Relaxed structures: Al0.1875Ga0.8125Sb/In0.125Al0.875As on In0.5625Al0.4375As(001)

Each layer is strained to the substrate's lattice, and an alloy is one quasirandom cell.

Bulk Al0.1875Ga0.8125Sb, strained in its (001) plane (Al0.1875Ga0.8125Sb), relaxed in r2SCAN+rVV10:
{"group": "Pmm2", "cell": {"a": 8.347, "b": 8.347, "c": 12.631}, "sites": [["Al", "1a", 0, 0, 0.562], ["Al", "1b", 0, 0.5, 0.0624], ["Al", "1b", 0, 0.5, 0.5621], ["Ga", "1a", 0, 0, 0.0621], ["Ga", "1c", 0.5, 0, 0.0625], ["Ga", "1c", 0.5, 0, 0.5629], ["Ga", "1d", 0.5, 0.5, 0.0629], ["Ga", "1d", 0.5, 0.5, 0.5629], ["Ga", "4i", 0.2511, 0.2496, 0.8129], ["Ga", "4i", 0.2512, 0.2496, 0.3121], ["Sb", "2e", 0.2502, 0, 0.1871], ["Sb", "2e", 0.2509, 0, 0.688], ["Sb", "2f", 0.2506, 0.5, 0.6884], ["Sb", "2f", 0.251, 0.5, 0.1881], ["Sb", "2g", 0, 0.2492, 0.9366], ["Sb", "2g", 0, 0.25, 0.4356], ["Sb", "2h", 0.5, 0.2497, 0.438], ["Sb", "2h", 0.5, 0.2501, 0.9382]]}

Bulk In0.125Al0.875As, strained in its (001) plane (In0.125Al0.875As), relaxed in r2SCAN+rVV10:
{"group": "C2", "cell": {"a": 11.804, "b": 11.804, "c": 11.045, "beta": 90.0}, "sites": [["Al", "4c", 0.1232, 0.375, 0.8728], ["Al", "4c", 0.1234, 0.375, 0.3772], ["Al", "4c", 0.1249, 0.6231, 0.6223], ["Al", "4c", 0.1249, 0.1268, 0.6233], ["Al", "4c", 0.125, 0.1269, 0.1274], ["Al", "4c", 0.1251, 0.6231, 0.1271], ["Al", "4c", 0.1268, 0.875, 0.3771], ["As", "2a", 0, 0.2502, 0], ["As", "2a", 0, 0.7383, 0], ["As", "2b", 0, 0.2513, 0.5], ["As", "2b", 0, 0.7501, 0.5], ["As", "4c", 0.0007, 0.4992, 0.2525], ["As", "4c", 0.0059, 0.0058, 0.2576], ["As", "4c", 0.2437, 0.2446, 0.26], ["As", "4c", 0.2441, 0.506, 0.9923], ["As", "4c", 0.2495, 0.4993, 0.4977], ["As", "4c", 0.25, 0.25, 0.7498], ["In", "4c", 0.127, 0.8753, 0.8728]]}

A superlattice of the two layers (24 Al, 24 As, 20 Ga, 4 In and 24 Sb atoms), relaxed in r2SCAN:
96
Lattice="8.3467 0 0 0 8.3467 0 0 0 35.5407" pbc="T T T"
Ga 0.022 4.195 0.819
Al 0.021 8.325 0.776
Ga 4.151 8.323 0.824
Ga 4.152 4.194 0.853
Sb 2.081 4.197 2.428
Sb 6.266 4.174 2.379
Sb 2.079 8.322 2.409
Sb 6.264 8.345 2.362
Ga 6.254 2.081 3.942
Ga 6.254 6.264 3.944
Ga 2.092 2.081 3.953
Ga 2.091 6.265 4.002
Sb 4.176 2.086 5.534
Sb 8.343 2.084 5.512
Sb 8.33 6.262 5.53
Sb 4.187 6.261 5.55
Ga 4.177 0.003 7.121
Al 8.341 0.004 7.11
Ga 4.177 4.169 7.117
Al 8.341 4.168 7.109
Sb 2.089 0 8.695
Sb 6.257 0.002 8.702
Sb 2.093 4.173 8.694
Sb 6.252 4.171 8.701
Ga 2.092 2.087 10.267
Ga 6.253 2.087 10.27
Ga 2.092 6.26 10.27
Ga 6.253 6.26 10.272
Sb 4.175 2.074 11.839
Sb 8.344 2.092 11.833
Sb -0.001 6.256 11.84
Sb 4.173 6.272 11.846
Ga 4.176 0.005 13.434
Al 8.341 0.005 13.429
Ga 4.177 4.168 13.384
Ga 8.342 4.169 13.419
Sb 2.093 0.015 15.008
Sb 6.251 0.004 15.025
Sb 2.108 4.159 14.96
Sb 6.237 4.171 14.978
Ga 2.114 6.242 16.521
Ga 2.114 2.106 16.579
Ga 6.23 2.106 16.582
Ga 6.228 6.243 16.57
Sb 0 2.181 18.103
Sb 0.021 6.167 18.053
Sb 4.171 2.088 18.201
Sb 4.146 6.26 18.152
In 0.027 8.325 19.745
Al 0.023 4.199 19.778
Al 4.152 4.196 19.78
Al 4.148 8.324 19.785
As 6.262 4.283 21.091
As 2.088 4.177 21.19
As 6.172 8.241 21.167
As 2.175 8.346 21.267
Al 2.101 2.099 22.588
In 6.249 2.103 22.571
Al 2.1 6.249 22.591
Al 6.247 6.248 22.584
As 0 6.26 23.942
As 0.095 2.086 24.018
As 4.08 2.094 24.041
As 4.175 6.248 23.963
Al 0.015 4.187 25.332
Al 4.161 4.186 25.336
Al 0.014 8.333 25.336
Al 4.16 8.331 25.34
As 6.262 0.001 26.687
As 2.099 4.183 26.687
As 6.251 4.171 26.664
As 2.086 8.338 26.71
Al 2.102 2.101 28.044
Al 6.246 2.1 28.04
Al 2.101 6.247 28.038
Al 6.245 6.246 28.033
As 0.009 6.165 29.329
As 4.175 2.085 29.436
As 0 2.18 29.356
As 4.162 6.261 29.41
Al 0.017 4.188 30.786
Al 4.161 4.188 30.784
In 0.021 8.332 30.802
Al 4.159 8.331 30.795
As 6.261 4.27 32.101
As 2.093 4.174 32.183
As 6.16 8.25 32.203
As 2.193 0.002 32.285
Al 2.109 2.111 33.593
In 6.242 2.114 33.601
Al 2.108 6.237 33.587
Al 6.241 6.233 33.59
As 0.004 6.251 34.927
As 0.105 2.095 35.021
As 4.171 6.236 34.972
As 4.072 2.105 35.066
